Relaxed structures from a DFT study of the reaction O-H* + NbCl5 → O-NbCl4* + HCl (first ligand exchange) on α-cristobalite SiO2(101) with 4.9 single silanols per nm²

They can include metastable forms, forms that only their symmetry keeps from distorting, and reference structures, such as a clean host or a free molecule. Many lattices were held, and may come from another functional. Learned potentials proposed many of the starting structures, and made any amorphous part.

A slab (5 Cl, 16 H, 1 Nb, 64 O and 32 Si atoms), relaxed in r2SCAN+rVV10 with the first 40 atoms held:
118
Lattice="12.8567 0 0 -2.0524 12.6918 0 0 0 25" pbc="T T F"
H 7.08 2.814 6
H 3.353 5.987 6
H -0.375 9.16 6
H 8.755 12.333 6
H 1.73 0.184 6.474
H 10.859 3.357 6.474
H 7.132 6.53 6.474
H 3.405 9.703 6.474
O 5.86 1.102 7.332
O 2.133 4.275 7.332
O 11.262 7.448 7.332
O 7.535 10.621 7.332
Si 6.589 2.542 7.355
Si 2.862 5.715 7.355
Si -0.866 8.888 7.355
Si 8.264 12.061 7.355
Si 2.254 0.295 7.843
O 9.267 0.518 7.774
Si 11.383 3.467 7.843
O 5.539 3.691 7.774
Si 7.656 6.64 7.843
O 1.812 6.864 7.774
Si 3.929 9.813 7.843
O 10.941 10.037 7.774
O 0 2.816 7.898
O 9.129 5.989 7.898
O 5.402 9.162 7.898
O 1.675 12.335 7.898
Si 5.232 0.017 8.345
O 2.383 1.84 8.29
Si 1.505 3.19 8.345
O 11.512 5.013 8.29
Si 10.634 6.363 8.345
O 7.785 8.186 8.29
Si 6.907 9.536 8.345
O 4.058 11.358 8.29
O 7.806 2.577 8.414
O 4.078 5.75 8.414
O 0.351 8.923 8.414
O 9.481 12.096 8.414
Si 9.108 1.72 8.85
Si 10.776 11.238 8.849
O 10.409 2.677 8.866
Si 5.379 4.89 8.851
O 6.679 5.849 8.865
Si 1.653 8.064 8.856
O 2.951 9.027 8.866
O -0.77 12.186 8.869
O 5.23 0.636 9.84
O 1.533 3.847 9.814
O 10.675 7.012 9.819
O 6.908 10.193 9.822
O 8.933 1.14 10.348
O 5.203 4.275 10.335
O 10.525 10.672 10.34
O 1.488 7.482 10.356
O 0.164 2.12 11.224
O 9.237 5.328 11.218
O 5.501 8.507 11.24
Si 4.613 0.423 11.314
Si 0.887 3.571 11.261
Si 10.016 6.748 11.263
Si 6.282 9.922 11.283
O 1.788 11.69 11.353
O -0.172 4.739 11.612
O 8.993 7.946 11.606
O 3.597 1.62 11.678
O 5.258 11.108 11.689
Si 9.459 1.356 11.866
Si 5.715 4.5 11.857
Si 1.972 7.659 11.895
Si 11.063 10.836 11.855
O -0.324 10.174 11.955
O 10.928 0.731 12.087
O 7.186 3.879 12.097
O 3.454 7.076 12.141
O 9.582 2.919 12.244
O 5.848 6.071 12.177
O 2.055 9.229 12.291
O -1.621 12.388 12.276
O 5.815 0.461 12.398
Si 12.475 1.093 12.362
O 2.061 3.641 12.367
Si 8.725 4.283 12.355
O 11.181 6.766 12.385
Si 5.011 7.437 12.365
O 7.47 9.948 12.377
Si 1.182 10.576 12.351
Si -0.37 5.882 12.749
O 8.415 0.581 12.831
Si 3.37 2.79 12.785
O 4.672 3.749 12.839
O 0.929 6.843 12.823
Si 8.77 9.069 12.754
O 10.053 10.052 12.844
Si 5.083 12.295 12.765
O -0.181 1.799 13.815
O 8.933 4.969 13.818
O 5.272 8.05 13.84
O 1.227 11.191 13.868
H 6.192 8.123 14.135
H 0.709 1.738 14.195
O 2.968 2.183 14.231
H 9.835 4.925 14.171
O -0.74 5.188 14.174
O 8.401 8.355 14.169
O 4.844 11.602 14.239
H -0.319 4.347 14.386
H 8.792 7.494 14.355
H 3.584 1.63 14.736
H 3.97 10.312 14.766
H 4.466 12.199 14.908
Cl -0.169 9.019 15.349
Cl 3.189 9.497 15.497
Nb 0.933 11.018 15.73
Cl -0.886 12.354 15.947
Cl 4.601 0.115 16.056
Cl 1.213 10.462 17.965

A slab (5 Cl, 16 H, 1 Nb, 64 O and 32 Si atoms), relaxed in r2SCAN+rVV10 with the first 40 atoms held:
118
Lattice="12.8567 0 0 -2.0524 12.6918 0 0 0 25" pbc="T T F"
H 7.08 2.814 6
H 3.353 5.987 6
H -0.375 9.16 6
H 8.755 12.333 6
H 1.73 0.184 6.474
H 10.859 3.357 6.474
H 7.132 6.53 6.474
H 3.405 9.703 6.474
O 5.86 1.102 7.332
O 2.133 4.275 7.332
O 11.262 7.448 7.332
O 7.535 10.621 7.332
Si 6.589 2.542 7.355
Si 2.862 5.715 7.355
Si -0.866 8.888 7.355
Si 8.264 12.061 7.355
Si 2.254 0.295 7.843
O 9.267 0.518 7.774
Si 11.383 3.467 7.843
O 5.539 3.691 7.774
Si 7.656 6.64 7.843
O 1.812 6.864 7.774
Si 3.929 9.813 7.843
O 10.941 10.037 7.774
O 0 2.816 7.898
O 9.129 5.989 7.898
O 5.402 9.162 7.898
O 1.675 12.335 7.898
Si 5.232 0.017 8.345
O 2.383 1.84 8.29
Si 1.505 3.19 8.345
O 11.512 5.013 8.29
Si 10.634 6.363 8.345
O 7.785 8.186 8.29
Si 6.907 9.536 8.345
O 4.058 11.358 8.29
O 7.806 2.577 8.414
O 4.078 5.75 8.414
O 0.351 8.923 8.414
O 9.481 12.096 8.414
Si 1.652 8.062 8.849
Si 9.104 1.718 8.854
O 10.407 2.673 8.866
Si 5.379 4.892 8.854
O 6.68 5.85 8.864
O 2.949 9.026 8.867
Si 10.783 11.238 8.855
O -0.771 12.194 8.865
O 5.209 0.663 9.824
O 1.531 3.854 9.811
O 10.64 7.009 9.825
O 6.93 10.191 9.817
O 1.465 7.454 10.334
O 8.896 1.14 10.35
O 5.199 4.316 10.352
O 10.631 10.66 10.359
O 0.045 2.215 11.206
Si 0.837 3.627 11.244
O 5.44 8.564 11.231
Si 4.573 0.492 11.291
O 9.183 5.384 11.279
Si 9.977 6.796 11.278
Si 6.243 9.97 11.255
O 1.752 11.754 11.366
O 3.562 1.695 11.638
O -0.19 4.834 11.555
O 8.981 8.025 11.609
O 5.235 11.195 11.564
Si 9.39 1.365 11.88
Si 5.674 4.561 11.884
Si 1.943 7.669 11.866
Si 11.067 10.922 11.901
O 10.864 0.757 12.102
O 3.421 7.09 12.13
O 9.507 2.934 12.232
O 7.133 3.933 12.156
O 5.816 6.136 12.214
O 2.045 9.252 12.181
O -0.321 10.316 12.222
O -1.66 12.497 12.214
Si 12.401 1.172 12.348
O 5.775 0.537 12.37
O 1.989 3.666 12.376
Si 8.681 4.313 12.398
O 11.149 6.825 12.396
Si 4.963 7.497 12.365
O 7.396 9.991 12.389
Si 1.239 10.619 12.39
Si -0.4 5.931 12.732
Si 5.008 12.312 12.718
Si 3.319 2.836 12.777
O 4.599 3.824 12.842
O 0.895 6.898 12.82
Si 8.732 9.152 12.752
O 9.994 10.161 12.838
O 8.357 0.572 12.851
O -0.248 1.878 13.799
O 5.189 8.169 13.829
O 8.916 4.944 13.877
O 1.626 11.159 13.926
H 2.589 11.349 14.027
O -0.757 5.191 14.137
O 4.534 11.574 14.098
H 0.595 1.705 14.244
O 2.935 2.194 14.21
H 9.828 4.919 14.203
H 6.088 8.112 14.185
O 8.37 8.463 14.179
H -0.345 4.337 14.315
H 4.932 10.735 14.362
H 8.915 7.736 14.497
H 3.53 1.641 14.734
Cl -0.162 8.916 15.199
Cl -0.928 12.07 15.422
Nb 0.894 10.776 16.091
Cl 2.891 9.584 16.209
Cl 4.177 0.084 16.394
Cl 0.277 10.509 18.245

A slab (5 Cl, 16 H, 1 Nb, 64 O and 32 Si atoms), relaxed in r2SCAN+rVV10 with the first 40 atoms held:
118
Lattice="12.8567 0 0 -2.0524 12.6918 0 0 0 25" pbc="T T F"
H 7.08 2.814 6
H 3.353 5.987 6
H -0.375 9.16 6
H 8.755 12.333 6
H 1.73 0.184 6.474
H 10.859 3.357 6.474
H 7.132 6.53 6.474
H 3.405 9.703 6.474
O 5.86 1.102 7.332
O 2.133 4.275 7.332
O 11.262 7.448 7.332
O 7.535 10.621 7.332
Si 6.589 2.542 7.355
Si 2.862 5.715 7.355
Si -0.866 8.888 7.355
Si 8.264 12.061 7.355
Si 2.254 0.295 7.843
O 9.267 0.518 7.774
Si 11.383 3.467 7.843
O 5.539 3.691 7.774
Si 7.656 6.64 7.843
O 1.812 6.864 7.774
Si 3.929 9.813 7.843
O 10.941 10.037 7.774
O 0 2.816 7.898
O 9.129 5.989 7.898
O 5.402 9.162 7.898
O 1.675 12.335 7.898
Si 5.232 0.017 8.345
O 2.383 1.84 8.29
Si 1.505 3.19 8.345
O 11.512 5.013 8.29
Si 10.634 6.363 8.345
O 7.785 8.186 8.29
Si 6.907 9.536 8.345
O 4.058 11.358 8.29
O 7.806 2.577 8.414
O 4.078 5.75 8.414
O 0.351 8.923 8.414
O 9.481 12.096 8.414
Si 9.106 1.72 8.846
Si 10.776 11.238 8.849
O 10.409 2.673 8.869
Si 5.38 4.892 8.852
O 6.681 5.851 8.864
Si 1.652 8.063 8.855
O 2.951 9.027 8.865
O -0.771 12.187 8.869
O 5.236 0.644 9.837
O 1.53 3.821 9.827
O 10.672 7.008 9.822
O 6.919 10.204 9.818
O 8.904 1.133 10.342
O 5.216 4.296 10.342
O 1.493 7.466 10.348
O 10.528 10.661 10.335
O 9.298 5.29 11.237
O 5.541 8.461 11.188
Si 4.6 0.421 11.302
O 0.171 2.128 11.294
Si 0.917 3.567 11.297
Si 10.045 6.727 11.278
Si 6.31 9.875 11.269
O 1.783 11.691 11.321
O -0.127 4.751 11.643
O 8.999 7.903 11.64
O 3.616 1.623 11.699
O 5.25 11.033 11.708
Si 9.483 1.321 11.843
Si 11.087 10.812 11.846
Si 5.747 4.501 11.862
Si 1.999 7.665 11.878
O -0.302 10.146 11.927
O 10.943 0.672 11.999
O 7.22 3.871 12.07
O 3.481 7.07 12.109
O 5.881 6.066 12.223
O 2.1 9.24 12.235
O 9.6 2.87 12.258
Si 5.033 7.43 12.347
Si 1.198 10.57 12.334
O -1.599 12.361 12.272
O 5.828 0.429 12.378
Si 12.475 1.05 12.376
O 2.104 3.645 12.387
Si 8.76 4.25 12.364
O 11.217 6.771 12.39
O 7.485 9.922 12.37
Si 5.1 12.285 12.687
O 8.446 0.52 12.819
Si 3.408 2.792 12.821
O 4.716 3.745 12.84
Si -0.328 5.902 12.77
O 0.965 6.872 12.833
Si 8.791 9.051 12.765
O 10.077 10.026 12.834
O 8.952 4.911 13.835
O 5.287 8.135 13.787
O 1.258 11.16 13.842
O -0.266 1.696 13.856
H 6.186 8.091 14.145
H 9.847 4.866 14.203
O -0.698 5.239 14.208
O 8.403 8.391 14.199
O 3.068 2.209 14.277
O 4.823 11.635 14.251
H 4.561 10.683 14.361
H 0.398 1.32 14.452
H -0.171 4.495 14.518
H 8.895 7.622 14.503
H 3.689 1.64 14.759
H 4.119 12.154 14.882
Cl -0.323 9.105 15.434
Cl 3.103 9.504 15.528
Nb 1.13 10.854 15.73
Cl 4.904 0.131 15.89
Cl -0.494 12.519 15.983
Cl 1.308 10.626 18.031

A slab (5 Cl, 16 H, 1 Nb, 64 O and 32 Si atoms), relaxed in r2SCAN+rVV10 with the first 40 atoms held:
118
Lattice="12.8567 0 0 -2.0524 12.6918 0 0 0 25" pbc="T T F"
H 7.08 2.814 6
H 3.353 5.987 6
H -0.375 9.16 6
H 8.755 12.333 6
H 1.73 0.184 6.474
H 10.859 3.357 6.474
H 7.132 6.53 6.474
H 3.405 9.703 6.474
O 5.86 1.102 7.332
O 2.133 4.275 7.332
O 11.262 7.448 7.332
O 7.535 10.621 7.332
Si 6.589 2.542 7.355
Si 2.862 5.715 7.355
Si -0.866 8.888 7.355
Si 8.264 12.061 7.355
Si 2.254 0.295 7.843
O 9.267 0.518 7.774
Si 11.383 3.467 7.843
O 5.539 3.691 7.774
Si 7.656 6.64 7.843
O 1.812 6.864 7.774
Si 3.929 9.813 7.843
O 10.941 10.037 7.774
O 0 2.816 7.898
O 9.129 5.989 7.898
O 5.402 9.162 7.898
O 1.675 12.335 7.898
Si 5.232 0.017 8.345
O 2.383 1.84 8.29
Si 1.505 3.19 8.345
O 11.512 5.013 8.29
Si 10.634 6.363 8.345
O 7.785 8.186 8.29
Si 6.907 9.536 8.345
O 4.058 11.358 8.29
O 7.806 2.577 8.414
O 4.078 5.75 8.414
O 0.351 8.923 8.414
O 9.481 12.096 8.414
Si 9.107 1.721 8.847
Si 10.776 11.237 8.849
O 10.409 2.674 8.868
Si 5.38 4.892 8.852
O 6.68 5.851 8.864
Si 1.652 8.063 8.856
O 2.951 9.026 8.865
O -0.771 12.187 8.868
O 5.234 0.641 9.839
O 1.531 3.823 9.826
O 10.674 7.009 9.821
O 6.919 10.202 9.819
O 8.907 1.136 10.343
O 5.216 4.296 10.343
O 1.491 7.468 10.349
O 10.525 10.661 10.335
O 9.29 5.295 11.231
O 5.532 8.467 11.191
Si 4.596 0.422 11.304
O 0.168 2.129 11.288
Si 0.913 3.569 11.293
Si 10.04 6.73 11.274
Si 6.307 9.878 11.269
O 1.777 11.694 11.33
O -0.132 4.753 11.636
O 8.995 7.908 11.631
O 3.614 1.628 11.696
O 5.251 11.041 11.703
Si 9.481 1.328 11.846
Si 11.081 10.813 11.847
Si 5.742 4.504 11.863
Si 1.992 7.667 11.881
O -0.309 10.146 11.93
O 10.94 0.681 12.012
O 7.215 3.876 12.078
O 3.474 7.071 12.113
O 5.875 6.071 12.222
O 2.093 9.241 12.239
O 9.595 2.878 12.259
Si 5.026 7.434 12.349
Si 1.19 10.571 12.341
O -1.604 12.363 12.27
O 5.824 0.432 12.38
Si 12.475 1.055 12.377
O 2.097 3.646 12.386
Si 8.755 4.257 12.363
O 11.209 6.771 12.39
O 7.479 9.921 12.374
Si 5.099 12.29 12.687
O 8.441 0.529 12.82
Si 3.402 2.794 12.819
O 4.709 3.749 12.841
Si -0.335 5.9 12.767
O 0.956 6.872 12.832
Si 8.786 9.048 12.763
O 10.068 10.029 12.834
O 8.954 4.928 13.831
O 5.28 8.138 13.789
O 1.244 11.158 13.849
O -0.253 1.706 13.854
H 6.179 8.095 14.147
H 9.851 4.883 14.194
O -0.707 5.229 14.2
O 8.404 8.374 14.192
O 4.826 11.636 14.249
O 3.06 2.207 14.273
H 0.435 1.351 14.435
H 4.569 10.684 14.355
H -0.197 4.466 14.494
H 8.863 7.57 14.457
H 3.683 1.641 14.757
H 4.117 12.154 14.884
Cl -0.331 9.107 15.467
Cl 3.095 9.506 15.524
Nb 1.125 10.855 15.739
Cl 4.906 0.135 15.881
Cl -0.491 12.527 15.988
Cl 1.326 10.642 18.039

A slab (5 Cl, 16 H, 1 Nb, 64 O and 32 Si atoms), relaxed in r2SCAN+rVV10 with the first 40 atoms held:
118
Lattice="12.8567 0 0 -2.0524 12.6918 0 0 0 25" pbc="T T F"
H 7.08 2.814 6
H 3.353 5.987 6
H -0.375 9.16 6
H 8.755 12.333 6
H 1.73 0.184 6.474
H 10.859 3.357 6.474
H 7.132 6.53 6.474
H 3.405 9.703 6.474
O 5.86 1.102 7.332
O 2.133 4.275 7.332
O 11.262 7.448 7.332
O 7.535 10.621 7.332
Si 6.589 2.542 7.355
Si 2.862 5.715 7.355
Si -0.866 8.888 7.355
Si 8.264 12.061 7.355
Si 2.254 0.295 7.843
O 9.267 0.518 7.774
Si 11.383 3.467 7.843
O 5.539 3.691 7.774
Si 7.656 6.64 7.843
O 1.812 6.864 7.774
Si 3.929 9.813 7.843
O 10.941 10.037 7.774
O 0 2.816 7.898
O 9.129 5.989 7.898
O 5.402 9.162 7.898
O 1.675 12.335 7.898
Si 5.232 0.017 8.345
O 2.383 1.84 8.29
Si 1.505 3.19 8.345
O 11.512 5.013 8.29
Si 10.634 6.363 8.345
O 7.785 8.186 8.29
Si 6.907 9.536 8.345
O 4.058 11.358 8.29
O 7.806 2.577 8.414
O 4.078 5.75 8.414
O 0.351 8.923 8.414
O 9.481 12.096 8.414
Si 1.651 8.062 8.849
Si 9.103 1.719 8.854
O 10.408 2.672 8.866
Si 5.38 4.893 8.853
O 6.68 5.851 8.864
O 2.949 9.026 8.867
Si 10.783 11.238 8.856
O -0.771 12.195 8.867
O 5.208 0.661 9.825
O 1.531 3.847 9.815
O 10.647 7.008 9.824
O 6.934 10.19 9.817
O 1.465 7.453 10.333
O 8.886 1.146 10.351
O 5.202 4.32 10.353
O 10.624 10.664 10.361
O 0.052 2.2 11.211
Si 0.841 3.614 11.25
O 5.44 8.556 11.222
Si 4.571 0.487 11.292
O 9.194 5.366 11.264
Si 9.981 6.783 11.273
Si 6.244 9.962 11.252
O 1.748 11.749 11.364
O 3.563 1.691 11.642
O -0.191 4.818 11.561
O 8.974 8.004 11.603
O 5.233 11.185 11.563
Si 9.383 1.358 11.88
Si 5.674 4.564 11.886
Si 1.939 7.665 11.867
Si 11.057 10.912 11.905
O 10.857 0.746 12.083
O 3.418 7.088 12.132
O 7.136 3.94 12.16
O 5.814 6.138 12.224
O 2.038 9.248 12.186
O -0.327 10.311 12.216
O -1.673 12.484 12.239
O 9.502 2.924 12.252
O 5.774 0.528 12.371
Si 12.391 1.162 12.35
O 1.991 3.657 12.383
Si 8.686 4.311 12.396
O 11.149 6.814 12.395
Si 4.96 7.499 12.363
O 7.396 9.977 12.388
Si 1.232 10.616 12.388
Si -0.401 5.919 12.734
Si 8.727 9.128 12.748
Si 5.004 12.299 12.718
Si 3.323 2.831 12.783
O 4.601 3.823 12.841
O 0.893 6.888 12.82
O 9.989 10.137 12.837
O 8.355 0.559 12.85
O -0.278 1.879 13.799
O 5.184 8.185 13.822
O 8.933 4.968 13.863
O 1.614 11.16 13.924
H 2.576 11.354 14.026
O -0.76 5.182 14.139
O 4.534 11.557 14.095
O 2.958 2.191 14.22
H 9.845 4.933 14.188
H 6.085 8.139 14.176
O 8.367 8.423 14.169
H 0.519 1.642 14.295
H -0.359 4.32 14.307
H 4.913 10.702 14.335
H 8.84 7.62 14.414
H 3.562 1.64 14.735
Cl -0.202 8.936 15.189
Cl -0.92 12.097 15.454
Nb 0.894 10.767 16.09
Cl 2.869 9.539 16.178
Cl 4.209 0.053 16.395
Cl 0.298 10.492 18.248

A slab (5 Cl, 16 H, 1 Nb, 64 O and 32 Si atoms), relaxed in r2SCAN+rVV10 with the first 40 atoms held:
118
Lattice="12.8567 0 0 -2.0524 12.6918 0 0 0 25" pbc="T T F"
H 7.08 2.814 6
H 3.353 5.987 6
H -0.375 9.16 6
H 8.755 12.333 6
H 1.73 0.184 6.474
H 10.859 3.357 6.474
H 7.132 6.53 6.474
H 3.405 9.703 6.474
O 5.86 1.102 7.332
O 2.133 4.275 7.332
O 11.262 7.448 7.332
O 7.535 10.621 7.332
Si 6.589 2.542 7.355
Si 2.862 5.715 7.355
Si -0.866 8.888 7.355
Si 8.264 12.061 7.355
Si 2.254 0.295 7.843
O 9.267 0.518 7.774
Si 11.383 3.467 7.843
O 5.539 3.691 7.774
Si 7.656 6.64 7.843
O 1.812 6.864 7.774
Si 3.929 9.813 7.843
O 10.941 10.037 7.774
O 0 2.816 7.898
O 9.129 5.989 7.898
O 5.402 9.162 7.898
O 1.675 12.335 7.898
Si 5.232 0.017 8.345
O 2.383 1.84 8.29
Si 1.505 3.19 8.345
O 11.512 5.013 8.29
Si 10.634 6.363 8.345
O 7.785 8.186 8.29
Si 6.907 9.536 8.345
O 4.058 11.358 8.29
O 7.806 2.577 8.414
O 4.078 5.75 8.414
O 0.351 8.923 8.414
O 9.481 12.096 8.414
Si 9.109 1.721 8.851
O 10.409 2.678 8.867
Si 5.378 4.895 8.86
O 6.684 5.846 8.865
Si 1.648 8.066 8.855
O 2.955 9.018 8.866
Si 10.776 11.236 8.851
O -0.774 12.188 8.867
O 5.244 0.617 9.849
O 1.528 3.83 9.822
O 10.667 7.001 9.823
O 6.957 10.173 9.823
O 10.527 10.66 10.338
O 8.93 1.152 10.353
O 5.189 4.36 10.376
O 1.433 7.51 10.357
O 0.112 2.117 11.227
O 9.222 5.304 11.216
O 5.496 8.452 11.17
Si 6.282 9.868 11.246
Si 4.578 0.356 11.298
Si 0.865 3.553 11.262
Si 9.994 6.731 11.258
O 1.702 11.655 11.26
O -0.177 4.74 11.602
O 8.959 7.923 11.59
O 5.233 11.056 11.58
O 3.61 1.593 11.662
Si 9.412 1.351 11.888
Si 5.659 4.544 11.92
Si 1.907 7.687 11.896
Si 11.032 10.825 11.867
O -0.361 10.169 12.017
O 10.882 0.749 12.142
O 7.137 3.943 12.145
O 3.392 7.087 12.085
O 9.495 2.906 12.303
Si 4.926 7.484 12.349
O 2.015 9.24 12.338
O -1.674 12.383 12.271
O 5.752 0.306 12.423
Si 12.441 1.092 12.379
O 2.032 3.591 12.377
Si 8.687 4.302 12.382
O 5.757 6.102 12.358
O 11.15 6.749 12.389
O 7.409 9.887 12.401
Si 1.15 10.608 12.379
Si -0.397 5.868 12.748
Si 5.065 12.2 12.702
O 8.35 0.529 12.799
Si 3.346 2.739 12.78
O 0.882 6.856 12.833
Si 8.738 9.027 12.759
O 9.993 10.045 12.831
O 4.621 3.733 12.856
O -0.173 1.791 13.83
O 8.922 5.027 13.824
O 5.078 8.318 13.752
O 1.264 11.36 13.806
H 4.928 10.377 14.012
O 4.968 11.35 14.138
H 0.732 1.739 14.175
O 2.942 2.08 14.207
H 9.822 4.969 14.178
O -0.756 5.147 14.163
O 8.426 8.284 14.167
H -0.391 4.268 14.322
H 8.704 7.363 14.256
H 5.9 8.211 14.252
H 3.507 1.39 14.578
H 1.7 10.939 14.561
Cl 5.622 0.864 15.714
Cl 8.844 0.414 15.992
Cl 3.061 10.34 16.271
Cl 6.298 9.885 16.428
Nb 4.95 11.779 16.392
Cl 4.81 12.111 18.62

A slab (5 Cl, 16 H, 1 Nb, 64 O and 32 Si atoms), relaxed in r2SCAN+rVV10 with the first 40 atoms held:
118
Lattice="12.8567 0 0 -2.0524 12.6918 0 0 0 25" pbc="T T F"
H 7.08 2.814 6
H 3.353 5.987 6
H -0.375 9.16 6
H 8.755 12.333 6
H 1.73 0.184 6.474
H 10.859 3.357 6.474
H 7.132 6.53 6.474
H 3.405 9.703 6.474
O 5.86 1.102 7.332
O 2.133 4.275 7.332
O 11.262 7.448 7.332
O 7.535 10.621 7.332
Si 6.589 2.542 7.355
Si 2.862 5.715 7.355
Si -0.866 8.888 7.355
Si 8.264 12.061 7.355
Si 2.254 0.295 7.843
O 9.267 0.518 7.774
Si 11.383 3.467 7.843
O 5.539 3.691 7.774
Si 7.656 6.64 7.843
O 1.812 6.864 7.774
Si 3.929 9.813 7.843
O 10.941 10.037 7.774
O 0 2.816 7.898
O 9.129 5.989 7.898
O 5.402 9.162 7.898
O 1.675 12.335 7.898
Si 5.232 0.017 8.345
O 2.383 1.84 8.29
Si 1.505 3.19 8.345
O 11.512 5.013 8.29
Si 10.634 6.363 8.345
O 7.785 8.186 8.29
Si 6.907 9.536 8.345
O 4.058 11.358 8.29
O 7.806 2.577 8.414
O 4.078 5.75 8.414
O 0.351 8.923 8.414
O 9.481 12.096 8.414
Si 9.107 1.721 8.847
Si 10.775 11.237 8.85
O 10.41 2.674 8.868
Si 5.38 4.892 8.852
O 6.681 5.851 8.864
Si 1.652 8.063 8.855
O 2.951 9.027 8.865
O -0.771 12.186 8.868
O 5.233 0.641 9.839
O 1.529 3.823 9.826
O 10.675 7.009 9.82
O 6.917 10.203 9.819
O 8.906 1.138 10.344
O 5.215 4.298 10.344
O 1.493 7.466 10.348
O 10.524 10.661 10.335
O 9.289 5.292 11.225
O 5.527 8.467 11.189
Si 4.593 0.423 11.303
O 0.169 2.129 11.29
Si 0.912 3.57 11.294
Si 10.037 6.728 11.271
Si 6.304 9.878 11.269
O 1.771 11.696 11.328
O -0.134 4.753 11.638
O 8.991 7.905 11.625
O 3.613 1.631 11.694
O 5.248 11.041 11.704
Si 9.479 1.329 11.847
Si 11.077 10.811 11.849
Si 5.741 4.506 11.864
Si 1.991 7.668 11.881
O -0.313 10.145 11.934
O 10.938 0.683 12.011
O 7.214 3.879 12.078
O 3.472 7.072 12.119
O 5.874 6.073 12.223
O 2.091 9.242 12.235
O 9.593 2.879 12.264
Si 5.024 7.436 12.35
Si 1.188 10.572 12.339
O -1.608 12.361 12.272
O 5.82 0.432 12.381
Si 12.474 1.056 12.378
O 2.097 3.649 12.386
Si 8.754 4.259 12.361
O 11.204 6.77 12.388
O 7.477 9.92 12.373
Si 5.095 12.29 12.688
O 8.438 0.529 12.819
Si 3.402 2.796 12.818
O 4.709 3.75 12.842
Si -0.339 5.903 12.766
O 0.952 6.875 12.831
Si 8.782 9.043 12.76
O 10.064 10.024 12.834
O 8.955 4.938 13.826
O 5.282 8.143 13.788
O 1.247 11.157 13.848
O -0.259 1.705 13.856
H 6.184 8.103 14.141
H 9.849 4.883 14.195
O -0.711 5.236 14.202
O 8.4 8.361 14.186
O 3.059 2.206 14.272
O 4.822 11.639 14.25
H 0.433 1.356 14.435
H 8.835 7.536 14.428
H 4.569 10.686 14.36
H -0.186 4.491 14.512
H 3.681 1.64 14.753
H 4.11 12.157 14.883
Cl -0.322 9.099 15.465
Cl 3.098 9.509 15.531
Nb 1.125 10.853 15.737
Cl 4.904 0.137 15.88
Cl -0.502 12.518 15.975
Cl 1.321 10.657 18.038

A slab (5 Cl, 16 H, 1 Nb, 64 O and 32 Si atoms), relaxed in r2SCAN+rVV10 with the first 40 atoms held:
118
Lattice="12.8567 0 0 -2.0524 12.6918 0 0 0 25" pbc="T T F"
H 7.08 2.814 6
H 3.353 5.987 6
H -0.375 9.16 6
H 8.755 12.333 6
H 1.73 0.184 6.474
H 10.859 3.357 6.474
H 7.132 6.53 6.474
H 3.405 9.703 6.474
O 5.86 1.102 7.332
O 2.133 4.275 7.332
O 11.262 7.448 7.332
O 7.535 10.621 7.332
Si 6.589 2.542 7.355
Si 2.862 5.715 7.355
Si -0.866 8.888 7.355
Si 8.264 12.061 7.355
Si 2.254 0.295 7.843
O 9.267 0.518 7.774
Si 11.383 3.467 7.843
O 5.539 3.691 7.774
Si 7.656 6.64 7.843
O 1.812 6.864 7.774
Si 3.929 9.813 7.843
O 10.941 10.037 7.774
O 0 2.816 7.898
O 9.129 5.989 7.898
O 5.402 9.162 7.898
O 1.675 12.335 7.898
Si 5.232 0.017 8.345
O 2.383 1.84 8.29
Si 1.505 3.19 8.345
O 11.512 5.013 8.29
Si 10.634 6.363 8.345
O 7.785 8.186 8.29
Si 6.907 9.536 8.345
O 4.058 11.358 8.29
O 7.806 2.577 8.414
O 4.078 5.75 8.414
O 0.351 8.923 8.414
O 9.481 12.096 8.414
Si 1.649 8.06 8.846
Si 9.106 1.721 8.853
O 10.409 2.674 8.865
Si 5.379 4.892 8.852
O 6.679 5.85 8.864
O 2.948 9.023 8.869
Si 10.785 11.238 8.858
O -0.771 12.196 8.866
O 5.212 0.669 9.821
O 1.536 3.86 9.808
O 10.661 7.021 9.817
O 6.899 10.178 9.828
O 5.202 4.298 10.344
O 1.441 7.428 10.317
O 8.912 1.158 10.358
O 10.641 10.668 10.368
O 0.085 2.196 11.203
Si 0.853 3.621 11.242
O 9.176 5.402 11.238
Si 4.587 0.488 11.291
Si 9.985 6.805 11.261
O 5.443 8.579 11.316
Si 6.253 9.978 11.294
O 1.784 11.739 11.36
O 3.558 1.675 11.647
O -0.193 4.809 11.561
O 8.993 8.034 11.587
O 5.257 11.212 11.626
Si 1.939 7.632 11.842
Si 9.417 1.408 11.879
Si 5.683 4.551 11.873
Si 11.082 10.917 11.911
O 10.881 0.784 12.115
O 7.149 3.931 12.143
O 3.411 7.029 12.073
O 2.057 9.218 12.138
O 9.546 2.978 12.225
O 5.822 6.126 12.187
O -0.298 10.321 12.225
O -1.655 12.489 12.244
O 5.794 0.554 12.362
Si 12.425 1.175 12.357
O 2.009 3.673 12.368
Si 8.69 4.342 12.372
O 11.148 6.811 12.388
Si 4.936 7.463 12.387
O 7.438 10.006 12.392
Si 1.27 10.591 12.366
Si -0.405 5.915 12.73
Si 5.045 12.362 12.742
Si 3.329 2.831 12.775
O 4.621 3.803 12.836
O 0.89 6.883 12.815
Si 8.755 9.138 12.754
O 8.373 0.65 12.863
O 10.023 10.142 12.85
O -0.218 1.898 13.801
O 8.925 5.01 13.839
O 5.037 8.027 13.896
O 1.707 11.094 13.903
H 2.68 11.223 13.981
O -0.764 5.177 14.136
O 4.681 11.582 14.128
H 0.65 1.775 14.214
O 2.935 2.204 14.212
H 9.836 4.976 14.169
H 5.904 8.269 14.241
O 8.423 8.41 14.166
H -0.396 4.295 14.282
H 8.754 7.515 14.307
H 3.521 1.635 14.73
H 4.633 12.066 14.96
Cl -0.103 8.955 15.259
Cl -0.755 12.163 15.432
Nb 1.014 10.793 16.077
Cl 2.986 9.587 16.226
Cl 4.408 0.102 16.266
Cl 0.439 10.639 18.252
